Relaxed structures: Fm-3m CaO(100) on P-3m1 BaMg2Bi2(10-11)

8 cells of CaO(100) on 2 of BaMg2Bi2(10-11), with [001] along [1-210]; the film is strained by +1.4% and −3.4% in the plane and +0.8% along its normal. The learned potential PET-MAD placed the film on the substrate, for up to three pairs of terminations. DFT then relaxed up to 6 Å on each side of the interface, with the rest of the substrate held and the rest of the film rigid, and the same atoms of each slab alone.

The interface (12 Ba, 24 Bi, 64 Ca, 24 Mg and 64 O atoms), relaxed in r2SCAN+rVV10:
188
Lattice="4.8605 0 0 0 18.5203 0 0 0 53.76" pbc="T T F"
Mg 2.426 4.896 7.064
Mg 4.857 14.156 7.064
Bi 4.859 6.357 7.355
Bi 2.428 15.617 7.355
Ba 2.429 8.946 7.641
Ba 4.859 18.207 7.641
Bi 2.429 2.222 7.885
Bi 4.859 11.483 7.885
Mg 4.859 3.629 8.785
Mg 2.429 12.89 8.785
Mg 0.001 6.782 10.289
Mg 2.432 16.042 10.289
Bi 2.43 8.273 11.143
Bi 4.86 17.533 11.143
Ba 2.43 1.607 11.425
Ba 0 10.867 11.425
Bi 0 4.191 11.682
Bi 2.43 13.451 11.682
Mg 2.43 5.658 12.508
Mg 0 14.918 12.508
Mg 2.43 8.728 14.092
Mg 0 17.988 14.092
Bi 2.43 0.936 14.918
Bi 0 10.196 14.918
Ba 0 3.52 15.175
Ba 2.43 12.78 15.175
Bi 2.43 6.104 15.431
Bi 0 15.364 15.431
Mg 0 7.572 16.257
Mg 2.43 16.832 16.257
Mg 2.43 1.382 17.841
Mg 0 10.642 17.841
Bi 0 2.849 18.667
Bi 2.43 12.109 18.667
Ba 2.43 5.433 18.924
Ba 0 14.693 18.924
Bi 0 8.017 19.18
Bi 2.43 17.277 19.18
Mg 0 0.225 20.006
Mg 2.43 9.485 20.006
Mg 0 3.295 21.59
Mg 2.43 12.555 21.59
Bi 2.43 4.763 22.416
Bi 0 14.023 22.416
Ba 4.859 7.308 22.592
Bi 2.428 9.895 22.845
Ba 2.429 16.571 22.853
Bi 4.858 0.682 23.026
Mg 4.858 11.375 23.616
Mg 2.427 2.185 23.887
Mg 2.424 5.266 25.296
Mg 4.857 14.432 25.482
Bi 4.855 6.81 26.074
Ba 2.425 9.167 26.149
Bi 4.853 11.619 26.482
Ba 4.852 0.096 26.612
Bi 2.427 15.765 26.562
Bi 2.421 2.751 26.88
Mg 4.849 4.46 27.535
Mg 2.422 12.693 27.522
O 4.846 4.943 29.516
O 2.417 12.145 29.507
O 4.845 0.375 29.657
Ca 4.846 7.413 29.68
Ca 2.415 0.431 29.843
Ca 2.416 5.006 29.784
Ca 4.846 12.055 29.774
Ca 4.845 2.636 29.933
O 2.416 7.403 29.868
Ca 2.415 9.711 29.897
Ca 2.414 14.483 29.937
Ca 4.844 16.592 29.866
O 4.845 9.7 29.953
O 4.845 14.328 30.028
O 2.414 2.733 30.115
O 2.413 16.705 30.086
O 2.415 5.085 32.211
O 4.845 7.344 32.205
Ca 2.415 7.378 32.208
O 2.415 9.732 32.217
Ca 4.845 9.684 32.243
O 4.845 12.001 32.235
O 2.414 0.443 32.28
Ca 4.845 0.414 32.279
Ca 2.414 2.749 32.314
O 4.845 2.748 32.275
Ca 4.845 5.065 32.257
Ca 2.415 12.036 32.286
O 2.414 14.308 32.293
Ca 4.845 14.332 32.29
Ca 2.414 16.66 32.318
O 4.844 16.659 32.29
Ca 2.415 0.438 34.671
O 4.845 0.438 34.671
O 2.415 2.752 34.671
Ca 4.845 2.752 34.671
Ca 2.415 5.068 34.671
O 4.845 5.068 34.671
O 2.415 7.383 34.671
Ca 4.845 7.383 34.671
Ca 2.415 9.698 34.671
O 4.845 9.698 34.671
O 2.415 12.013 34.671
Ca 4.845 12.013 34.671
Ca 2.415 14.328 34.671
O 4.845 14.328 34.671
O 2.415 16.643 34.671
Ca 4.845 16.643 34.671
O 2.415 0.438 37.086
Ca 4.845 0.438 37.086
Ca 2.415 2.752 37.086
O 4.845 2.752 37.086
O 2.415 5.068 37.086
Ca 4.845 5.068 37.086
Ca 2.415 7.383 37.086
O 4.845 7.383 37.086
O 2.415 9.698 37.086
Ca 4.845 9.698 37.086
Ca 2.415 12.013 37.086
O 4.845 12.013 37.086
O 2.415 14.328 37.086
Ca 4.845 14.328 37.086
Ca 2.415 16.643 37.086
O 4.845 16.643 37.086
Ca 2.415 0.438 39.502
O 4.845 0.438 39.502
O 2.415 2.752 39.502
Ca 4.845 2.752 39.502
Ca 2.415 5.068 39.502
O 4.845 5.068 39.502
O 2.415 7.383 39.502
Ca 4.845 7.383 39.502
Ca 2.415 9.698 39.502
O 4.845 9.698 39.502
O 2.415 12.013 39.502
Ca 4.845 12.013 39.502
Ca 2.415 14.328 39.502
O 4.845 14.328 39.502
O 2.415 16.643 39.502
Ca 4.845 16.643 39.502
O 2.415 0.438 41.918
Ca 4.845 0.438 41.918
Ca 2.415 2.752 41.918
O 4.845 2.752 41.918
O 2.415 5.068 41.918
Ca 4.845 5.068 41.918
Ca 2.415 7.383 41.918
O 4.845 7.383 41.918
O 2.415 9.698 41.918
Ca 4.845 9.698 41.918
Ca 2.415 12.013 41.918
O 4.845 12.013 41.918
O 2.415 14.328 41.918
Ca 4.845 14.328 41.918
Ca 2.415 16.643 41.918
O 4.845 16.643 41.918
Ca 2.417 0.436 44.321
O 4.843 0.437 44.309
O 2.413 2.752 44.309
Ca 4.848 2.751 44.321
Ca 2.417 5.066 44.321
O 4.843 5.067 44.309
O 2.413 7.382 44.309
Ca 4.848 7.381 44.321
Ca 2.417 9.696 44.321
O 4.843 9.697 44.309
O 2.413 12.012 44.309
Ca 4.848 12.011 44.321
Ca 2.417 14.326 44.321
O 4.843 14.327 44.309
O 2.413 16.642 44.309
Ca 4.848 16.641 44.321
O 2.414 0.435 46.668
Ca 4.846 0.435 46.704
Ca 2.416 2.75 46.704
O 4.844 2.75 46.668
O 2.414 5.065 46.668
Ca 4.846 5.065 46.704
Ca 2.416 7.38 46.704
O 4.844 7.38 46.668
O 2.414 9.695 46.668
Ca 4.846 9.695 46.704
Ca 2.416 12.01 46.704
O 4.844 12.01 46.668
O 2.414 14.325 46.668
Ca 4.846 14.325 46.704
Ca 2.416 16.64 46.704
O 4.844 16.64 46.668

The strained slab of Fm-3m CaO(100) alone (64 Ca and 64 O atoms), relaxed in r2SCAN+rVV10:
128
Lattice="4.8605 0 0 0 18.5203 0 0 0 30.24" pbc="T T F"
Ca 2.412 0.438 6.721
O 4.841 0.438 6.744
O 2.411 2.753 6.744
Ca 4.842 2.753 6.721
Ca 2.412 5.069 6.721
O 4.841 5.069 6.744
O 2.411 7.383 6.744
Ca 4.842 7.383 6.721
Ca 2.412 9.699 6.721
O 4.841 9.698 6.744
O 2.411 12.014 6.744
Ca 4.842 12.014 6.721
Ca 2.412 14.329 6.721
O 4.841 14.329 6.744
O 2.411 16.644 6.744
Ca 4.842 16.644 6.721
O 2.411 0.439 9.087
Ca 4.842 0.439 9.097
Ca 2.411 2.754 9.097
O 4.841 2.754 9.087
O 2.411 5.069 9.087
Ca 4.842 5.069 9.097
Ca 2.411 7.384 9.097
O 4.841 7.384 9.087
O 2.411 9.699 9.087
Ca 4.842 9.699 9.097
Ca 2.411 12.014 9.097
O 4.841 12.014 9.087
O 2.411 14.329 9.087
Ca 4.842 14.329 9.097
Ca 2.411 16.644 9.097
O 4.841 16.644 9.087
Ca 2.411 0.44 11.497
O 4.841 0.44 11.497
O 2.411 2.754 11.497
Ca 4.841 2.754 11.497
Ca 2.411 5.07 11.497
O 4.841 5.07 11.497
O 2.411 7.385 11.497
Ca 4.841 7.385 11.497
Ca 2.411 9.7 11.497
O 4.841 9.7 11.497
O 2.411 12.015 11.497
Ca 4.841 12.015 11.497
Ca 2.411 14.33 11.497
O 4.841 14.33 11.497
O 2.411 16.645 11.497
Ca 4.841 16.645 11.497
O 2.411 0.44 13.913
Ca 4.841 0.44 13.913
Ca 2.411 2.754 13.913
O 4.841 2.754 13.913
O 2.411 5.07 13.913
Ca 4.841 5.07 13.913
Ca 2.411 7.385 13.913
O 4.841 7.385 13.913
O 2.411 9.7 13.913
Ca 4.841 9.7 13.913
Ca 2.411 12.015 13.913
O 4.841 12.015 13.913
O 2.411 14.33 13.913
Ca 4.841 14.33 13.913
Ca 2.411 16.645 13.913
O 4.841 16.645 13.913
Ca 2.411 0.44 16.328
O 4.841 0.44 16.328
O 2.411 2.754 16.328
Ca 4.841 2.754 16.328
Ca 2.411 5.07 16.328
O 4.841 5.07 16.328
O 2.411 7.385 16.328
Ca 4.841 7.385 16.328
Ca 2.411 9.7 16.328
O 4.841 9.7 16.328
O 2.411 12.015 16.328
Ca 4.841 12.015 16.328
Ca 2.411 14.33 16.328
O 4.841 14.33 16.328
O 2.411 16.645 16.328
Ca 4.841 16.645 16.328
O 2.411 0.44 18.744
Ca 4.841 0.44 18.744
Ca 2.411 2.754 18.744
O 4.841 2.754 18.744
O 2.411 5.07 18.744
Ca 4.841 5.07 18.744
Ca 2.411 7.385 18.744
O 4.841 7.385 18.744
O 2.411 9.7 18.744
Ca 4.841 9.7 18.744
Ca 2.411 12.015 18.744
O 4.841 12.015 18.744
O 2.411 14.33 18.744
Ca 4.841 14.33 18.744
Ca 2.411 16.645 18.744
O 4.841 16.645 18.744
Ca 2.414 0.438 21.147
O 4.84 0.439 21.135
O 2.41 2.754 21.135
Ca 4.844 2.753 21.147
Ca 2.414 5.068 21.147
O 4.84 5.069 21.135
O 2.41 7.384 21.135
Ca 4.844 7.383 21.147
Ca 2.414 9.698 21.147
O 4.84 9.699 21.135
O 2.41 12.014 21.135
Ca 4.844 12.013 21.147
Ca 2.414 14.328 21.147
O 4.84 14.329 21.135
O 2.41 16.644 21.135
Ca 4.844 16.643 21.147
O 2.411 0.437 23.495
Ca 4.843 0.437 23.53
Ca 2.413 2.752 23.53
O 4.841 2.752 23.495
O 2.411 5.067 23.495
Ca 4.843 5.067 23.53
Ca 2.413 7.382 23.53
O 4.841 7.382 23.495
O 2.411 9.697 23.495
Ca 4.843 9.697 23.53
Ca 2.413 12.012 23.53
O 4.841 12.012 23.495
O 2.411 14.327 23.495
Ca 4.843 14.327 23.53
Ca 2.413 16.642 23.53
O 4.841 16.642 23.495
